Relaxed structures from a DFT study of Ge on Ir's site at the 1/2⟨110⟩ edge dislocation in Ir (Fm-3m)

They can include metastable forms and reference structures, such as a clean host or a free molecule. Learned potentials proposed many of the starting structures, and made any amorphous part.

The defect in the dipole's cell (GeIr743), relaxed in PBEsol with the first 506 atoms held:
744
Lattice="42.242 0 0 0.0701 26.5451 2.3458 0 0 9.383" pbc="T T T"
Ir 2.668 1.22 0.73
Ir 16.853 1.278 0.72
Ir 5.489 1.352 0.706
Ir 8.315 1.439 0.677
Ir 11.181 1.449 0.669
Ir 14.026 1.4 0.69
Ir 28.224 7.383 0.734
Ir 30.926 7.353 0.733
Ir 33.63 7.372 0.733
Ir 36.332 7.435 0.734
Ir 25.526 7.457 0.736
Ir 39.026 7.532 0.736
Ir 22.84 7.565 0.741
Ir 41.702 7.654 0.747
Ir 39.303 0.955 0.769
Ir 42.103 1.085 0.75
Ir 20.177 7.7 0.76
Ir 2.107 7.796 0.775
Ir 17.555 7.863 0.803
Ir 4.707 7.96 0.83
Ir 7.276 8.044 0.896
Ir 9.841 8.022 0.949
Ir 12.414 8.031 0.931
Ir 14.977 8.009 0.867
Ir 6.8 3.602 1.431
Ir 9.733 3.622 1.377
Ir 12.665 3.618 1.392
Ir 37.836 3.08 1.538
Ir 21.181 3.238 1.515
Ir 40.616 3.198 1.523
Ir 1.162 3.329 1.503
Ir 18.383 3.382 1.49
Ir 3.962 3.468 1.474
Ir 15.565 3.534 1.456
Ir 26.924 9.634 1.507
Ir 29.598 9.582 1.502
Ir 32.273 9.576 1.502
Ir 34.949 9.616 1.505
Ir 24.257 9.728 1.515
Ir 37.622 9.698 1.511
Ir 40.283 9.813 1.522
Ir 0.686 9.95 1.541
Ir 21.604 9.854 1.529
Ir 40.096 16.521 1.542
Ir 35.063 2.984 1.55
Ir 18.97 10.005 1.554
Ir 3.313 10.1 1.57
Ir 5.931 10.223 1.606
Ir 13.737 10.248 1.623
Ir 16.351 10.158 1.589
Ir 8.541 10.271 1.633
Ir 11.137 10.272 1.638
Ir 0.492 16.664 1.564
Ir 3.149 16.787 1.577
Ir 16.514 16.827 1.579
Ir 5.818 16.881 1.584
Ir 8.494 16.936 1.588
Ir 11.169 16.945 1.59
Ir 13.844 16.908 1.586
Ir 8.284 5.759 2.011
Ir 11.192 5.761 1.983
Ir 14.15 5.728 2.069
Ir 17.116 5.632 2.23
Ir 5.264 5.703 2.182
Ir 30.916 5.138 2.314
Ir 25.435 5.249 2.306
Ir 28.178 5.171 2.312
Ir 33.652 5.159 2.313
Ir 36.393 5.227 2.308
Ir 39.138 5.327 2.3
Ir 22.684 5.359 2.296
Ir 41.892 5.447 2.288
Ir 19.923 5.49 2.277
Ir 2.424 5.579 2.26
Ir 36.253 11.873 2.282
Ir 38.904 11.98 2.296
Ir 41.544 12.115 2.315
Ir 20.355 12.164 2.323
Ir 1.937 12.261 2.339
Ir 38.68 18.671 2.3
Ir 41.312 18.822 2.337
Ir 40.864 25.39 2.347
Ir 1.424 25.523 2.329
Ir 4.221 25.648 2.309
Ir 18.241 25.573 2.321
Ir 7.017 25.749 2.291
Ir 15.44 25.696 2.301
Ir 9.823 25.798 2.282
Ir 12.638 25.779 2.285
Ir 17.726 12.317 2.352
Ir 4.569 12.395 2.368
Ir 15.094 12.433 2.383
Ir 7.204 12.476 2.398
Ir 9.835 12.503 2.415
Ir 12.462 12.49 2.409
Ir 1.739 18.95 2.353
Ir 4.428 19.056 2.357
Ir 7.128 19.131 2.358
Ir 15.235 19.091 2.356
Ir 9.832 19.166 2.358
Ir 12.534 19.152 2.358
Ir 38.052 25.254 2.368
Ir 6.901 1.404 3.036
Ir 12.611 1.437 3.022
Ir 9.741 1.451 3.015
Ir 37.904 0.892 3.124
Ir 40.702 1.019 3.105
Ir 1.263 1.153 3.086
Ir 18.266 1.205 3.077
Ir 4.078 1.289 3.065
Ir 15.44 1.345 3.052
Ir 26.874 7.415 3.08
Ir 29.575 7.362 3.079
Ir 32.278 7.357 3.079
Ir 34.981 7.399 3.079
Ir 24.181 7.507 3.083
Ir 37.68 7.48 3.08
Ir 21.505 7.63 3.094
Ir 40.367 7.59 3.086
Ir 0.788 7.722 3.104
Ir 18.86 7.777 3.123
Ir 3.413 7.877 3.145
Ir 37.529 14.145 3.074
Ir 40.161 14.284 3.102
Ir 0.554 14.429 3.126
Ir 19.109 14.479 3.132
Ir 3.196 14.561 3.144
Ir 16.465 14.604 3.149
Ir 0.226 21.094 3.146
Ir 2.979 21.211 3.135
Ir 5.723 21.307 3.128
Ir 13.938 21.339 3.125
Ir 16.682 21.254 3.132
Ir 8.463 21.368 3.123
Ir 11.2 21.38 3.123
Ir 16.264 7.949 3.179
Ir 5.994 8.019 3.209
Ir 13.695 8.034 3.247
Ir 5.849 14.661 3.157
Ir 8.505 14.715 3.168
Ir 11.159 14.723 3.171
Ir 13.813 14.687 3.163
Ir 39.701 20.963 3.17
Ir 8.557 8.041 3.273
Ir 11.129 8.018 3.297
Ir 8.262 3.624 3.741
Ir 11.193 3.619 3.722
Ir 19.783 3.308 3.849
Ir 2.56 3.398 3.836
Ir 5.374 3.54 3.803
Ir 16.979 3.456 3.82
Ir 14.134 3.597 3.773
Ir 28.261 9.602 3.85
Ir 30.936 9.573 3.847
Ir 33.611 9.59 3.849
Ir 36.449 3.028 3.89
Ir 39.225 3.137 3.877
Ir 42.009 3.262 3.859
Ir 25.59 9.676 3.856
Ir 36.286 9.652 3.853
Ir 22.928 9.787 3.867
Ir 38.954 9.752 3.861
Ir 20.285 9.927 3.886
Ir 41.608 9.879 3.876
Ir 2.001 10.024 3.9
Ir 17.659 10.085 3.916
Ir 4.623 10.17 3.934
Ir 38.783 16.446 3.872
Ir 41.413 16.594 3.9
Ir 1.818 16.728 3.917
Ir 4.482 16.838 3.927
Ir 17.845 16.773 3.92
Ir 7.156 16.914 3.933
Ir 9.832 16.946 3.935
Ir 12.507 16.933 3.934
Ir 15.18 16.873 3.929
Ir 40.962 23.214 3.93
Ir 1.507 23.342 3.911
Ir 4.286 23.459 3.897
Ir 7.058 23.548 3.886
Ir 15.374 23.501 3.892
Ir 9.83 23.593 3.882
Ir 12.601 23.575 3.884
Ir 15.043 10.213 3.953
Ir 7.238 10.257 3.968
Ir 9.84 10.274 3.984
Ir 12.435 10.265 3.979
Ir 9.744 5.763 4.33
Ir 6.777 5.737 4.43
Ir 12.648 5.752 4.35
Ir 15.676 5.691 4.517
Ir 24.061 5.301 4.647
Ir 37.765 5.274 4.65
Ir 21.305 5.423 4.634
Ir 40.514 5.385 4.641
Ir 1.031 5.513 4.623
Ir 3.833 5.646 4.58
Ir 18.526 5.561 4.604
Ir 34.925 11.836 4.621
Ir 37.58 11.921 4.634
Ir 5.619 25.703 4.646
Ir 14.04 25.745 4.637
Ir 8.418 25.781 4.63
Ir 11.232 25.798 4.628
Ir 29.547 5.148 4.66
Ir 32.284 5.142 4.66
Ir 26.807 5.205 4.655
Ir 35.022 5.188 4.657
Ir 40.225 12.045 4.651
Ir 0.62 12.187 4.672
Ir 19.04 12.241 4.683
Ir 3.253 12.332 4.699
Ir 5.886 12.443 4.729
Ir 16.41 12.382 4.713
Ir 13.778 12.468 4.744
Ir 39.99 18.75 4.668
Ir 0.401 18.888 4.692
Ir 3.081 19.006 4.701
Ir 16.582 19.046 4.701
Ir 5.777 19.098 4.703
Ir 13.885 19.127 4.703
Ir 8.48 19.154 4.704
Ir 11.183 19.165 4.704
Ir 39.46 25.323 4.703
Ir 42.266 25.457 4.684
Ir 2.823 25.587 4.665
Ir 16.84 25.638 4.656
Ir 8.52 12.495 4.755
Ir 11.148 12.501 4.761
Ir 42.103 1.085 5.442
Ir 2.668 1.22 5.422
Ir 16.853 1.279 5.411
Ir 5.489 1.353 5.398
Ir 8.315 1.439 5.369
Ir 11.181 1.449 5.36
Ir 14.027 1.4 5.381
Ir 28.224 7.383 5.425
Ir 30.926 7.353 5.424
Ir 33.63 7.372 5.425
Ir 36.332 7.435 5.425
Ir 25.526 7.457 5.427
Ir 39.026 7.532 5.428
Ir 22.84 7.565 5.433
Ir 41.702 7.653 5.439
Ir 38.845 14.211 5.434
Ir 39.303 0.955 5.46
Ir 20.177 7.7 5.451
Ir 2.107 7.796 5.467
Ir 17.555 7.863 5.494
Ir 4.706 7.96 5.521
Ir 41.478 14.357 5.46
Ir 1.874 14.498 5.481
Ir 17.789 14.546 5.487
Ir 4.521 14.617 5.497
Ir 7.177 14.694 5.509
Ir 9.832 14.725 5.517
Ir 12.485 14.711 5.514
Ir 15.139 14.652 5.502
Ir 41.089 21.03 5.501
Ir 1.604 21.155 5.486
Ir 4.352 21.263 5.477
Ir 7.094 21.343 5.471
Ir 15.309 21.3 5.474
Ir 9.832 21.38 5.468
Ir 12.568 21.366 5.469
Ir 7.276 8.044 5.588
Ir 9.841 8.022 5.641
Ir 12.414 8.031 5.622
Ir 14.977 8.009 5.559
Ir 15.564 3.534 6.148
Ir 6.8 3.602 6.122
Ir 9.733 3.622 6.068
Ir 12.665 3.618 6.084
Ir 35.063 2.984 6.241
Ir 37.836 3.08 6.229
Ir 21.181 3.238 6.207
Ir 40.616 3.198 6.214
Ir 1.162 3.329 6.194
Ir 18.384 3.381 6.181
Ir 3.962 3.468 6.166
Ir 26.924 9.634 6.198
Ir 29.598 9.582 6.194
Ir 32.273 9.576 6.193
Ir 34.949 9.616 6.197
Ir 24.257 9.728 6.206
Ir 37.622 9.698 6.203
Ir 40.283 9.813 6.213
Ir 0.686 9.95 6.232
Ir 21.604 9.854 6.221
Ir 18.97 10.005 6.245
Ir 40.096 16.521 6.234
Ir 2.897 23.403 6.249
Ir 16.763 23.449 6.244
Ir 5.673 23.508 6.236
Ir 13.988 23.544 6.232
Ir 8.444 23.577 6.229
Ir 11.215 23.592 6.228
Ir 3.313 10.1 6.262
Ir 5.931 10.223 6.298
Ir 13.737 10.248 6.314
Ir 16.351 10.158 6.28
Ir 8.541 10.271 6.324
Ir 11.137 10.272 6.33
Ir 0.492 16.664 6.256
Ir 3.149 16.787 6.269
Ir 16.514 16.827 6.271
Ir 5.818 16.881 6.276
Ir 8.494 16.936 6.28
Ir 11.169 16.945 6.281
Ir 13.844 16.908 6.277
Ir 39.565 23.145 6.288
Ir 0.115 23.28 6.266
Ir 8.284 5.759 6.702
Ir 11.192 5.761 6.675
Ir 14.15 5.728 6.76
Ir 17.116 5.632 6.922
Ir 5.264 5.703 6.873
Ir 30.916 5.138 7.006
Ir 25.435 5.249 6.998
Ir 28.178 5.17 7.004
Ir 33.652 5.159 7.005
Ir 36.393 5.227 7
Ir 39.138 5.327 6.992
Ir 22.684 5.359 6.987
Ir 41.892 5.447 6.98
Ir 19.923 5.49 6.968
Ir 2.424 5.579 6.952
Ir 36.253 11.873 6.973
Ir 38.904 11.98 6.988
Ir 41.544 12.115 7.006
Ir 20.355 12.164 7.015
Ir 1.936 12.261 7.031
Ir 17.726 12.317 7.043
Ir 38.68 18.671 6.992
Ir 41.312 18.822 7.029
Ir 1.739 18.95 7.044
Ir 4.428 19.056 7.048
Ir 7.128 19.131 7.049
Ir 15.235 19.091 7.048
Ir 9.832 19.166 7.05
Ir 12.534 19.152 7.049
Ir 40.864 25.39 7.039
Ir 1.424 25.523 7.02
Ir 4.221 25.648 7.001
Ir 18.241 25.573 7.013
Ir 7.017 25.749 6.983
Ir 15.441 25.696 6.992
Ir 9.823 25.798 6.973
Ir 12.638 25.779 6.977
Ir 4.569 12.395 7.059
Ir 15.094 12.433 7.075
Ir 7.204 12.476 7.089
Ir 9.835 12.503 7.106
Ir 12.462 12.49 7.101
Ir 38.052 25.254 7.06
Ir 15.44 1.345 7.743
Ir 6.901 1.405 7.728
Ir 12.611 1.437 7.714
Ir 9.741 1.451 7.706
Ir 37.904 0.892 7.816
Ir 40.702 1.019 7.797
Ir 1.264 1.153 7.778
Ir 18.266 1.205 7.769
Ir 4.078 1.289 7.756
Ir 26.874 7.415 7.772
Ir 29.575 7.362 7.77
Ir 32.278 7.357 7.77
Ir 34.981 7.399 7.771
Ir 24.181 7.507 7.775
Ir 37.68 7.48 7.772
Ir 21.505 7.63 7.786
Ir 40.367 7.59 7.777
Ir 0.788 7.722 7.796
Ir 18.86 7.777 7.815
Ir 3.413 7.877 7.837
Ir 37.529 14.145 7.766
Ir 40.161 14.284 7.794
Ir 0.554 14.429 7.817
Ir 19.109 14.479 7.824
Ir 3.196 14.561 7.835
Ir 16.465 14.604 7.841
Ir 5.849 14.661 7.849
Ir 0.226 21.094 7.838
Ir 2.979 21.211 7.827
Ir 5.723 21.307 7.819
Ir 13.938 21.339 7.817
Ir 16.682 21.254 7.824
Ir 8.463 21.368 7.815
Ir 11.2 21.38 7.814
Ir 16.264 7.949 7.87
Ir 5.994 8.019 7.9
Ir 13.695 8.034 7.938
Ir 8.505 14.715 7.86
Ir 11.159 14.723 7.863
Ir 13.813 14.687 7.855
Ir 39.701 20.963 7.862
Ir 8.558 8.041 7.964
Ir 11.129 8.018 7.988
Ir 8.262 3.625 8.433
Ir 11.194 3.619 8.413
Ir 19.783 3.308 8.541
Ir 2.56 3.398 8.527
Ir 5.374 3.54 8.494
Ir 16.979 3.456 8.511
Ir 14.134 3.597 8.465
Ir 28.261 9.602 8.542
Ir 30.935 9.573 8.539
Ir 33.611 9.59 8.54
Ir 25.59 9.676 8.547
Ir 36.286 9.652 8.545
Ir 36.449 3.028 8.582
Ir 39.225 3.137 8.568
Ir 42.009 3.262 8.551
Ir 22.928 9.787 8.558
Ir 38.954 9.752 8.553
Ir 20.285 9.927 8.577
Ir 41.608 9.879 8.567
Ir 2.001 10.024 8.591
Ir 17.659 10.085 8.608
Ir 4.623 10.17 8.625
Ir 15.043 10.213 8.644
Ir 38.783 16.446 8.564
Ir 41.413 16.594 8.592
Ir 1.818 16.728 8.609
Ir 4.482 16.838 8.619
Ir 17.845 16.773 8.612
Ir 7.156 16.914 8.624
Ir 9.832 16.946 8.627
Ir 12.507 16.933 8.625
Ir 15.18 16.873 8.62
Ir 40.962 23.214 8.622
Ir 1.507 23.342 8.603
Ir 4.286 23.459 8.588
Ir 7.058 23.548 8.577
Ir 15.374 23.501 8.583
Ir 9.83 23.593 8.574
Ir 12.601 23.575 8.575
Ir 7.238 10.257 8.659
Ir 9.84 10.274 8.675
Ir 12.435 10.265 8.671
Ir 9.744 5.764 9.022
Ir 12.648 5.752 9.041
Ir 6.776 5.737 9.122
Ir 15.676 5.691 9.209
Ir 26.807 5.205 9.347
Ir 35.022 5.188 9.348
Ir 24.061 5.301 9.339
Ir 37.765 5.274 9.342
Ir 21.305 5.423 9.326
Ir 40.515 5.385 9.332
Ir 1.031 5.513 9.315
Ir 3.833 5.646 9.271
Ir 18.526 5.561 9.295
Ir 34.925 11.836 9.313
Ir 37.58 11.921 9.326
Ir 40.225 12.045 9.342
Ir 16.84 25.638 9.348
Ir 5.619 25.703 9.337
Ir 14.04 25.745 9.329
Ir 8.418 25.781 9.322
Ir 11.232 25.798 9.319
Ir 29.547 5.148 9.351
Ir 32.284 5.142 9.352
Ir 0.62 12.187 9.363
Ir 19.04 12.241 9.374
Ir 3.253 12.332 9.39
Ir 5.886 12.443 9.421
Ir 16.41 12.382 9.404
Ir 8.52 12.495 9.446
Ir 13.777 12.468 9.436
Ir 39.99 18.75 9.36
Ir 0.401 18.888 9.384
Ir 3.081 19.006 9.393
Ir 16.582 19.046 9.392
Ir 5.777 19.098 9.395
Ir 13.885 19.127 9.395
Ir 8.48 19.154 9.395
Ir 11.183 19.165 9.395
Ir 39.46 25.323 9.395
Ir 42.266 25.457 9.375
Ir 2.823 25.587 9.356
Ir 11.148 12.501 9.452
Ir 38.845 14.211 10.126
Ir 41.478 14.357 10.152
Ir 1.874 14.498 10.172
Ir 17.789 14.546 10.179
Ir 4.521 14.617 10.188
Ir 7.177 14.694 10.201
Ir 9.832 14.725 10.209
Ir 12.485 14.711 10.206
Ir 15.139 14.652 10.194
Ir 41.089 21.03 10.192
Ir 1.604 21.155 10.178
Ir 4.352 21.263 10.168
Ir 7.094 21.343 10.162
Ir 15.309 21.3 10.166
Ir 9.832 21.38 10.16
Ir 12.568 21.366 10.161
Ir 2.897 23.403 10.941
Ir 16.763 23.449 10.936
Ir 5.673 23.508 10.928
Ir 13.988 23.544 10.924
Ir 8.444 23.577 10.92
Ir 11.215 23.592 10.92
Ir 39.565 23.145 10.979
Ir 0.115 23.28 10.957
Ir 19.673 1.136 0.741
Ir 28.094 0.73 0.789
Ir 30.893 0.703 0.797
Ir 25.297 0.847 0.769
Ir 33.723 0.764 0.804
Ir 36.514 0.843 0.787
Ir 22.486 0.992 0.756
Ir 32.286 2.928 1.55
Ir 26.754 2.991 1.542
Ir 23.975 3.104 1.529
Ir 32.241 16.242 1.463
Ir 27.056 16.303 1.497
Ir 29.636 16.257 1.476
Ir 34.852 16.27 1.481
Ir 24.432 16.407 1.52
Ir 37.469 16.375 1.511
Ir 29.52 2.927 1.55
Ir 21.809 16.566 1.551
Ir 19.171 16.71 1.568
Ir 30.93 18.47 2.164
Ir 33.512 18.458 2.192
Ir 36.085 18.52 2.249
Ir 28.355 18.823 2.218
Ir 28.286 11.823 2.274
Ir 30.941 11.791 2.267
Ir 33.597 11.809 2.273
Ir 25.634 11.897 2.287
Ir 22.988 12.015 2.303
Ir 25.819 18.527 2.276
Ir 23.235 18.725 2.317
Ir 20.593 18.865 2.342
Ir 21.043 25.439 2.336
Ir 17.923 18.993 2.353
Ir 29.529 25.019 2.396
Ir 26.709 25.118 2.366
Ir 32.441 25.096 2.423
Ir 35.252 25.151 2.394
Ir 23.859 25.288 2.351
Ir 29.632 14.017 3.031
Ir 32.259 14.013 3.029
Ir 34.893 14.051 3.049
Ir 29.49 0.71 3.139
Ir 32.304 0.722 3.147
Ir 26.698 0.783 3.127
Ir 35.12 0.798 3.143
Ir 23.898 0.913 3.107
Ir 21.08 1.065 3.095
Ir 27.002 14.075 3.053
Ir 24.369 14.177 3.084
Ir 21.74 14.329 3.111
Ir 22.138 21.006 3.146
Ir 19.42 21.141 3.137
Ir 24.873 20.844 3.151
Ir 36.877 20.84 3.231
Ir 31.149 20.749 3.439
Ir 33.997 20.768 3.359
Ge 28.063 20.848 3.598
Ir 30.942 16.236 3.802
Ir 33.546 16.244 3.815
Ir 25.742 16.326 3.848
Ir 28.353 16.267 3.816
Ir 36.161 16.313 3.841
Ir 28.136 2.95 3.894
Ir 30.903 2.92 3.896
Ir 25.365 3.043 3.881
Ir 33.673 2.95 3.895
Ir 22.582 3.168 3.867
Ir 23.124 16.491 3.884
Ir 20.494 16.64 3.906
Ir 23.721 23.116 3.934
Ir 20.931 23.265 3.917
Ir 18.149 23.392 3.904
Ir 29.54 22.841 4.029
Ir 26.546 22.931 3.95
Ir 32.526 22.908 4.045
Ir 35.363 22.963 3.994
Ir 38.173 23.077 3.955
Ir 29.675 18.491 4.509
Ir 32.239 18.461 4.517
Ir 29.615 11.8 4.615
Ir 32.268 11.795 4.615
Ir 26.96 11.851 4.626
Ir 24.31 11.953 4.64
Ir 27.1 18.447 4.594
Ir 34.801 18.475 4.565
Ir 24.543 18.644 4.641
Ir 37.378 18.589 4.622
Ir 21.671 12.088 4.659
Ir 21.919 18.795 4.677
Ir 19.262 18.932 4.695
Ir 28.124 25.056 4.734
Ir 25.273 25.207 4.704
Ir 36.657 25.2 4.727
Ir 22.446 25.367 4.689
Ir 19.64 25.509 4.674
Ir 30.997 25.056 4.76
Ir 33.849 25.116 4.757
Ir 22.487 0.992 5.448
Ir 19.673 1.135 5.433
Ir 28.318 14.041 5.383
Ir 30.945 14.014 5.373
Ir 33.576 14.025 5.384
Ir 25.686 14.115 5.416
Ir 36.211 14.091 5.407
Ir 23.055 14.255 5.444
Ir 28.093 0.726 5.486
Ir 30.897 0.71 5.493
Ir 25.296 0.847 5.464
Ir 33.718 0.76 5.493
Ir 36.514 0.842 5.479
Ir 20.425 14.405 5.467
Ir 26.318 20.755 5.545
Ir 23.54 20.94 5.507
Ir 38.305 20.896 5.534
Ir 20.788 21.076 5.485
Ir 18.046 21.2 5.48
Ir 35.428 20.797 5.643
Ir 29.637 20.743 5.828
Ir 32.49 20.747 5.781
Ir 29.518 2.928 6.24
Ir 32.288 2.93 6.242
Ir 26.753 2.993 6.232
Ir 23.975 3.105 6.22
Ir 32.244 16.236 6.155
Ir 27.05 16.285 6.187
Ir 29.649 16.254 6.16
Ir 34.853 16.269 6.173
Ir 24.433 16.408 6.214
Ir 37.471 16.375 6.203
Ir 21.81 16.565 6.242
Ir 19.172 16.709 6.26
Ir 25.135 23.029 6.288
Ir 36.771 23.012 6.316
Ir 22.328 23.193 6.269
Ir 19.539 23.33 6.256
Ir 27.996 22.827 6.351
Ir 31.049 22.898 6.384
Ir 33.932 22.919 6.368
Ir 30.953 18.494 6.847
Ir 28.388 18.504 6.886
Ir 33.521 18.457 6.884
Ir 36.088 18.52 6.94
Ir 28.287 11.827 6.963
Ir 30.941 11.792 6.96
Ir 33.596 11.809 6.965
Ir 25.635 11.897 6.98
Ir 22.989 12.015 6.994
Ir 25.83 18.547 6.956
Ir 23.235 18.718 7.008
Ir 20.594 18.866 7.033
Ir 17.924 18.993 7.044
Ir 23.858 25.29 7.047
Ir 21.043 25.44 7.027
Ir 29.539 25.035 7.083
Ir 26.699 25.115 7.054
Ir 32.426 25.086 7.108
Ir 35.251 25.149 7.086
Ir 29.633 14.022 7.722
Ir 32.259 14.015 7.722
Ir 27.001 14.077 7.745
Ir 34.893 14.051 7.74
Ir 29.493 0.711 7.834
Ir 32.314 0.733 7.844
Ir 26.694 0.787 7.818
Ir 35.117 0.797 7.832
Ir 23.895 0.917 7.801
Ir 21.081 1.064 7.786
Ir 24.368 14.181 7.775
Ir 21.74 14.328 7.802
Ir 24.902 20.852 7.847
Ir 22.152 21.006 7.837
Ir 19.423 21.141 7.829
Ir 36.882 20.84 7.922
Ir 33.961 20.771 8.064
Ir 31.091 20.749 8.151
Ir 28.134 20.767 8.192
Ir 30.946 16.243 8.502
Ir 33.548 16.245 8.507
Ir 25.741 16.34 8.548
Ir 28.356 16.257 8.521
Ir 36.162 16.313 8.533
Ir 30.901 2.92 8.587
Ir 25.367 3.045 8.573
Ir 28.137 2.953 8.586
Ir 33.678 2.957 8.589
Ir 22.58 3.17 8.559
Ir 23.123 16.488 8.576
Ir 20.494 16.642 8.598
Ir 26.535 22.903 8.637
Ir 23.724 23.12 8.63
Ir 38.174 23.078 8.647
Ir 20.934 23.265 8.608
Ir 18.149 23.392 8.595
Ir 32.49 22.916 8.729
Ir 35.365 22.959 8.683
Ir 29.614 22.886 8.755
Ir 29.664 18.52 9.213
Ir 32.239 18.457 9.212
Ir 26.961 11.85 9.317
Ir 29.613 11.8 9.306
Ir 32.264 11.803 9.308
Ir 24.313 11.961 9.333
Ir 21.671 12.088 9.349
Ir 27.116 18.474 9.262
Ir 34.802 18.476 9.256
Ir 24.544 18.639 9.334
Ir 37.377 18.59 9.314
Ir 21.92 18.795 9.369
Ir 19.262 18.932 9.386
Ir 28.118 25.057 9.411
Ir 33.844 25.114 9.442
Ir 25.287 25.2 9.394
Ir 36.656 25.2 9.417
Ir 22.447 25.368 9.381
Ir 19.641 25.508 9.365
Ir 30.994 25.073 9.457
Ir 28.316 14.042 10.078
Ir 30.94 14.024 10.068
Ir 33.575 14.027 10.076
Ir 25.687 14.123 10.109
Ir 36.21 14.092 10.099
Ir 23.054 14.255 10.136
Ir 20.425 14.404 10.158
Ir 26.294 20.743 10.221
Ir 23.541 20.941 10.191
Ir 38.308 20.897 10.227
Ir 20.789 21.076 10.174
Ir 18.045 21.199 10.171
Ir 35.433 20.799 10.327
Ir 29.72 20.805 10.471
Ir 32.527 20.754 10.458
Ir 19.537 23.329 10.946
Ir 27.961 22.814 10.988
Ir 25.15 23.025 10.992
Ir 36.773 23.014 11.008
Ir 22.326 23.193 10.962
Ir 31.102 22.912 11.111
Ir 33.941 22.927 11.052
